Relaxed crystal structures

Ce2Ti3Si4 (P21/c), relaxed in PBE:
{"group": "P2_1/c", "cell": {"a": 7.091, "b": 7.063, "c": 6.987, "beta": 109.38}, "sites": [["Ce", "4e", 0.3189, 0.3404, 0.937], ["Ti", "2a", 0, 0, 0], ["Ti", "4e", 0.2429, 0.6724, 0.2494], ["Si", "4e", 1.0055, 0.3706, 0.132], ["Si", "4e", 0.41, 0.9582, 0.1227]]}

Ce2Ti3Ge4 (P21/c), relaxed in PBE:
{"group": "P2_1/c", "cell": {"a": 7.224, "b": 7.191, "c": 7.14, "beta": 109.86}, "sites": [["Ce", "4e", 0.3168, 0.3362, 0.9408], ["Ti", "2a", 0, 0, 0], ["Ti", "4e", 0.2442, 0.6663, 0.2503], ["Ge", "4e", 0.0035, 0.3633, 0.1378], ["Ge", "4e", 0.4063, 0.954, 0.1331]]}
